Relaxed structures from a DFT study of Al(CH3)3Cl adsorbed on Al/Co-terminated CoAl(110)

They can include metastable forms and reference structures, such as a clean host or a free molecule. Learned potentials proposed many of the starting structures, and made any amorphous part.

A slab (Al33C3ClCo32H9), relaxed in rev-vdW-DF2 with the first 32 atoms held:
78
Lattice="9.8332 0 0 -3.2777 9.2708 0 0 0 25" pbc="T T F"
Al 0 0 6
Co 2.458 0 6
Al 4.917 0 6
Co 7.375 0 6
Co -0.819 2.318 6
Al 1.639 2.318 6
Co 4.097 2.318 6
Al 6.555 2.318 6
Al -1.639 4.635 6
Co 0.819 4.635 6
Al 3.278 4.635 6
Co 5.736 4.635 6
Co -2.458 6.953 6
Al 0 6.953 6
Co 2.458 6.953 6
Al 4.917 6.953 6
Co 0.819 1.159 8.007
Al 3.278 1.159 8.007
Co 5.736 1.159 8.007
Al 8.194 1.159 8.007
Al 0 3.477 8.007
Co 2.458 3.477 8.007
Al 4.917 3.477 8.007
Co 7.375 3.477 8.007
Co -0.819 5.794 8.007
Al 1.639 5.794 8.007
Co 4.097 5.794 8.007
Al 6.555 5.794 8.007
Al -1.639 8.112 8.007
Co 0.819 8.112 8.007
Al 3.278 8.112 8.007
Co 5.736 8.112 8.007
Co 2.443 0.008 10.001
Al 4.919 -0.001 10.011
Co -0.808 2.306 10.001
Co 4.085 2.331 10.004
Al 6.557 2.319 10.008
Co 0.837 4.628 10.003
Al 3.28 4.636 10.039
Co 5.735 4.639 9.991
Al 8.193 4.636 10.009
Al -0.001 6.953 10.008
Co 2.462 6.953 9.991
Al 4.918 6.954 10.011
Co 7.372 6.951 9.99
Co 4.098 9.268 9.991
Al 6.553 9.266 10.034
Al 1.639 2.318 10.071
Co 5.742 1.164 11.929
Co 7.384 3.472 11.931
Co -0.812 5.788 11.929
Co 4.119 5.821 11.935
Co 0.818 8.109 11.93
Co 5.723 8.087 11.941
Co 0.803 1.124 12.049
Al 3.307 1.139 12.067
Al 8.173 1.157 12.103
Al -0.019 3.492 12.07
Co 2.49 3.5 12.063
Al 4.959 3.476 12.104
Al 1.627 5.826 12.097
Al 6.572 5.784 12.146
Al -1.629 8.079 12.095
Al 3.269 8.121 12.143
H 1.366 1.415 13.678
Cl 2.556 3.816 14.365
C 0.58 1.187 14.473
H -0.312 1.822 14.503
H 0.375 0.128 14.657
H 3.939 0.526 14.904
Al 1.951 1.984 15.794
C 3.581 0.884 15.885
H 4.415 1.442 16.343
H 0.136 9.256 16.504
H 0.322 3.558 17.046
C 1.145 2.888 17.34
H 1.887 3.492 17.885
H 0.734 2.156 18.055

A slab (Al33C3ClCo32H9), relaxed in rev-vdW-DF2 with the first 32 atoms held:
78
Lattice="9.8332 0 0 -3.2777 9.2708 0 0 0 25" pbc="T T F"
Al 0 0 6
Co 2.458 0 6
Al 4.917 0 6
Co 7.375 0 6
Co -0.819 2.318 6
Al 1.639 2.318 6
Co 4.097 2.318 6
Al 6.555 2.318 6
Al -1.639 4.635 6
Co 0.819 4.635 6
Al 3.278 4.635 6
Co 5.736 4.635 6
Co -2.458 6.953 6
Al 0 6.953 6
Co 2.458 6.953 6
Al 4.917 6.953 6
Co 0.819 1.159 8.007
Al 3.278 1.159 8.007
Co 5.736 1.159 8.007
Al 8.194 1.159 8.007
Al 0 3.477 8.007
Co 2.458 3.477 8.007
Al 4.917 3.477 8.007
Co 7.375 3.477 8.007
Co -0.819 5.794 8.007
Al 1.639 5.794 8.007
Co 4.097 5.794 8.007
Al 6.555 5.794 8.007
Al -1.639 8.112 8.007
Co 0.819 8.112 8.007
Al 3.278 8.112 8.007
Co 5.736 8.112 8.007
Al 0 0.002 10.039
Co 2.457 0.003 9.991
Al 4.915 0.002 10.011
Co -0.816 2.318 9.991
Al 1.639 2.319 10.011
Co 4.094 2.317 9.991
Al 6.556 2.319 10.008
Al -1.638 4.634 10.009
Co 0.819 4.632 9.991
Al 3.274 4.631 10.034
Co 5.721 4.643 10.001
Co 2.471 6.941 10.001
Al 0 6.953 10.008
Co 7.362 6.967 10.002
Co 4.114 9.264 10.004
Al 4.917 6.953 10.071
Co 0.837 1.188 11.935
Co 5.739 1.166 11.929
Co 2.439 3.456 11.941
Co 7.368 3.484 11.931
Co -0.827 5.799 11.928
Co 0.818 8.11 11.93
Co 4.07 5.767 12.049
Al 3.289 1.154 12.143
Al 8.179 1.199 12.104
Al -0.015 3.489 12.146
Al 4.922 3.456 12.102
Al 1.604 5.793 12.096
Al 6.577 5.781 12.068
Al -1.604 8.111 12.096
Al 3.25 8.133 12.068
Co 5.747 8.151 12.062
H 4.163 6.396 13.678
Cl 6.035 8.316 14.363
H 5.102 4.941 14.495
C 4.209 5.574 14.468
H 3.276 5.034 14.656
H 2.504 8.553 14.932
Al 4.522 7.123 15.796
C 2.948 8.3 15.911
H 3.2 9.254 16.402
H 2.147 7.829 16.506
H 6.561 6.094 17.01
C 5.66 6.645 17.324
H 5.992 7.538 17.875
H 5.115 6.005 18.037

A slab (Al33C3ClCo32H9), relaxed in rev-vdW-DF2 with the first 32 atoms held:
78
Lattice="9.8332 0 0 -3.2777 9.2708 0 0 0 25" pbc="T T F"
Al 0 0 6
Co 2.458 0 6
Al 4.917 0 6
Co 7.375 0 6
Co -0.819 2.318 6
Al 1.639 2.318 6
Co 4.097 2.318 6
Al 6.555 2.318 6
Al -1.639 4.635 6
Co 0.819 4.635 6
Al 3.278 4.635 6
Co 5.736 4.635 6
Co -2.458 6.953 6
Al 0 6.953 6
Co 2.458 6.953 6
Al 4.917 6.953 6
Co 0.819 1.159 8.007
Al 3.278 1.159 8.007
Co 5.736 1.159 8.007
Al 8.194 1.159 8.007
Al 0 3.477 8.007
Co 2.458 3.477 8.007
Al 4.917 3.477 8.007
Co 7.375 3.477 8.007
Co -0.819 5.794 8.007
Al 1.639 5.794 8.007
Co 4.097 5.794 8.007
Al 6.555 5.794 8.007
Al -1.639 8.112 8.007
Co 0.819 8.112 8.007
Al 3.278 8.112 8.007
Co 5.736 8.112 8.007
Al 0.001 0.001 10.009
Co 7.363 0.013 10.004
Co -0.82 2.321 9.991
Al 1.637 2.319 10.009
Co 4.114 2.311 10.002
Al 6.557 2.319 10.039
Al -1.638 4.636 10.011
Co 0.816 4.634 9.991
Al 3.277 4.636 10.008
Co 5.74 4.636 9.991
Al -0.003 6.949 10.034
Co -2.458 6.95 9.991
Co 2.443 6.961 10.002
Al 4.919 6.953 10.011
Co -0.808 9.259 10.001
Al 4.917 0 10.071
Co 0.828 1.155 11.931
Co 2.465 3.471 11.928
Co 7.397 3.503 11.935
Co -0.833 5.769 11.941
Co 4.096 5.792 11.93
Co 5.741 8.117 11.93
Co 0.803 8.078 12.049
Al 3.258 1.175 12.068
Co 5.769 1.183 12.061
Al 8.237 1.158 12.104
Al 0.016 3.467 12.146
Al 4.904 3.509 12.096
Al 1.649 5.762 12.097
Al 6.546 5.803 12.143
Al -1.66 8.11 12.103
Al 3.307 8.093 12.069
H 1.361 8.382 13.68
Cl 5.821 1.518 14.36
C 0.574 8.149 14.472
H -0.323 8.777 14.498
H 0.378 7.089 14.66
H 3.935 7.519 14.935
Al 1.929 8.967 15.798
C 3.565 7.877 15.912
H 4.389 8.444 16.376
H 3.397 6.98 16.532
H 3.554 1.276 17.006
C 4.377 0.617 17.322
H 5.109 1.236 17.864
H 0.685 9.165 18.044

A slab (Al33C3ClCo32H9), relaxed in rev-vdW-DF2 with the first 32 atoms held:
78
Lattice="9.8332 0 0 -3.2777 9.2708 0 0 0 25" pbc="T T F"
Al 0 0 6
Co 2.458 0 6
Al 4.917 0 6
Co 7.375 0 6
Co -0.819 2.318 6
Al 1.639 2.318 6
Co 4.097 2.318 6
Al 6.555 2.318 6
Al -1.639 4.635 6
Co 0.819 4.635 6
Al 3.278 4.635 6
Co 5.736 4.635 6
Co -2.458 6.953 6
Al 0 6.953 6
Co 2.458 6.953 6
Al 4.917 6.953 6
Co 0.819 1.159 8.007
Al 3.278 1.159 8.007
Co 5.736 1.159 8.007
Al 8.194 1.159 8.007
Al 0 3.477 8.007
Co 2.458 3.477 8.007
Al 4.917 3.477 8.007
Co 7.375 3.477 8.007
Co -0.819 5.794 8.007
Al 1.639 5.794 8.007
Co 4.097 5.794 8.007
Al 6.555 5.794 8.007
Al -1.639 8.112 8.007
Co 0.819 8.112 8.007
Al 3.278 8.112 8.007
Co 5.736 8.112 8.007
Al 0.002 0.001 10.008
Co 7.363 0.013 10.004
Co -0.82 2.321 9.991
Al 1.637 2.318 10.009
Co 4.114 2.31 10.003
Al 6.557 2.319 10.039
Al -1.638 4.636 10.011
Co 0.816 4.634 9.99
Al 3.277 4.635 10.008
Co 5.74 4.636 9.991
Co -2.458 6.95 9.991
Al -0.003 6.948 10.034
Co 2.443 6.961 10.001
Al 4.919 6.952 10.011
Co -0.808 9.259 10.001
Al 4.917 0 10.071
Co 0.828 1.154 11.931
Co 2.466 3.47 11.929
Co 7.397 3.503 11.935
Co -0.833 5.769 11.941
Co 4.096 5.792 11.93
Co 5.742 8.117 11.929
Co 0.803 8.077 12.049
Al 3.258 1.175 12.069
Co 5.768 1.182 12.063
Al 8.237 1.158 12.104
Al 0.016 3.466 12.146
Al 4.904 3.509 12.097
Al 1.649 5.761 12.095
Al 6.546 5.803 12.143
Al -1.66 8.11 12.103
Al 3.307 8.093 12.068
H 1.365 8.37 13.678
Cl 5.832 1.501 14.365
C 0.578 8.141 14.472
H -0.315 8.775 14.502
H 0.374 7.082 14.657
H 3.94 7.485 14.912
Al 1.945 8.941 15.795
C 3.577 7.843 15.892
H 4.407 8.403 16.353
H 3.408 6.944 16.509
H 3.589 1.243 17.041
C 4.411 0.574 17.338
H 5.151 1.178 17.886
H 0.72 9.112 18.051

A slab (Al33C3ClCo32H9), relaxed in rev-vdW-DF2 with the first 32 atoms held:
78
Lattice="9.8332 0 0 -3.2777 9.2708 0 0 0 25" pbc="T T F"
Al 0 0 6
Co 2.458 0 6
Al 4.917 0 6
Co 7.375 0 6
Co -0.819 2.318 6
Al 1.639 2.318 6
Co 4.097 2.318 6
Al 6.555 2.318 6
Al -1.639 4.635 6
Co 0.819 4.635 6
Al 3.278 4.635 6
Co 5.736 4.635 6
Co -2.458 6.953 6
Al 0 6.953 6
Co 2.458 6.953 6
Al 4.917 6.953 6
Co 0.819 1.159 8.007
Al 3.278 1.159 8.007
Co 5.736 1.159 8.007
Al 8.194 1.159 8.007
Al 0 3.477 8.007
Co 2.458 3.477 8.007
Al 4.917 3.477 8.007
Co 7.375 3.477 8.007
Co -0.819 5.794 8.007
Al 1.639 5.794 8.007
Co 4.097 5.794 8.007
Al 6.555 5.794 8.007
Al -1.639 8.112 8.007
Co 0.819 8.112 8.007
Al 3.278 8.112 8.007
Co 5.736 8.112 8.007
Co 2.449 0.011 10
Al 4.921 0.007 10.023
Co -0.808 2.321 10.011
Al 1.644 2.324 10.011
Co 4.094 2.336 10.015
Al 6.563 2.311 9.994
Co 0.831 4.622 10.018
Co 5.717 4.634 10.009
Al 8.19 4.628 10.018
Co 2.476 6.941 10.002
Al 4.917 6.943 10.006
Al -0.005 6.959 9.987
Co 7.362 6.957 9.998
Al -3.262 9.258 10.044
Co 4.106 9.256 10
Al 3.272 4.645 10.056
Co -0.8 5.846 11.925
Co 0.78 8.081 11.928
Al 8.301 1.076 12.006
Co 0.943 1.189 11.989
Co 5.857 1.205 12.01
Co 7.36 3.347 12.001
Al 4.926 3.48 12.044
Al 6.652 5.708 12.023
Co 5.682 7.992 12.037
Al 3.186 8.151 12.039
Al 3.398 1.101 12.051
Co 2.482 3.445 12.089
Al -0.095 3.555 12.078
Al 1.609 5.832 12.057
Co 4.181 5.876 12.141
Al -1.653 8.111 12.126
C 6.185 2.59 13.646
H 5.613 7.933 13.723
C 4.921 6.965 13.79
Cl 1.166 2.504 13.9
Al 3.288 4.719 13.933
H 6.138 1.517 13.98
H 7.182 2.973 13.988
H 5.43 3.118 14.266
H 4.121 7.371 14.439
H 5.559 6.352 14.453
C 3.224 4.66 15.889
H 2.273 5.086 16.248
H 3.277 3.623 16.253
H 4.045 5.231 16.348

A slab (Al33C3ClCo32H9), relaxed in rev-vdW-DF2 with the first 32 atoms held:
78
Lattice="9.8332 0 0 -3.2777 9.2708 0 0 0 25" pbc="T T F"
Al 0 0 6
Co 2.458 0 6
Al 4.917 0 6
Co 7.375 0 6
Co -0.819 2.318 6
Al 1.639 2.318 6
Co 4.097 2.318 6
Al 6.555 2.318 6
Al -1.639 4.635 6
Co 0.819 4.635 6
Al 3.278 4.635 6
Co 5.736 4.635 6
Co -2.458 6.953 6
Al 0 6.953 6
Co 2.458 6.953 6
Al 4.917 6.953 6
Co 0.819 1.159 8.007
Al 3.278 1.159 8.007
Co 5.736 1.159 8.007
Al 8.194 1.159 8.007
Al 0 3.477 8.007
Co 2.458 3.477 8.007
Al 4.917 3.477 8.007
Co 7.375 3.477 8.007
Co -0.819 5.794 8.007
Al 1.639 5.794 8.007
Co 4.097 5.794 8.007
Al 6.555 5.794 8.007
Al -1.639 8.112 8.007
Co 0.819 8.112 8.007
Al 3.278 8.112 8.007
Co 5.736 8.112 8.007
Al 4.914 0.003 10.01
Al 9.832 0.001 10
Al 1.626 2.322 10.034
Co 4.1 2.319 9.999
Al 6.535 2.319 10.048
Co 9.012 2.318 9.997
Co 0.812 4.639 9.995
Al 3.274 4.64 9.988
Co 5.733 4.637 9.991
Al 8.189 4.636 9.99
Co -2.452 6.961 10.004
Al 0.018 6.955 10.047
Co 2.459 6.963 10.007
Al 4.923 6.955 10.035
Co -0.822 9.257 10.017
Co 4.095 9.265 10.01
Co 2.481 3.553 11.931
Co 4.037 5.749 11.928
Co 0.701 1.13 11.98
Co 5.616 1.099 12.031
Al 3.161 1.241 12.045
Co 7.396 3.563 11.959
Co -0.877 5.725 11.955
Co 0.848 8.237 12.022
Co 5.734 8.229 11.976
Al 8.069 1.256 12.065
Al 0.029 3.46 12.12
Al 4.946 3.47 12.149
Al 1.575 5.828 12.13
Al 6.49 5.841 12.083
Al -1.547 8.02 12.112
Al 3.332 8.072 12.102
C 2.07 8.964 13.659
Cl -2.906 9.008 13.836
H 1.078 8.526 13.967
H 5.35 0.739 14.056
Al -1.632 4.733 14.15
H 2.831 8.417 14.253
H 0.528 3.284 14.834
H 5.98 6.12 14.789
C -0.301 3.822 15.32
C 6.791 5.565 15.287
H 6.316 4.76 15.876
H -0.834 3.097 15.961
H 0.15 4.577 15.988
H 7.272 6.255 16.004
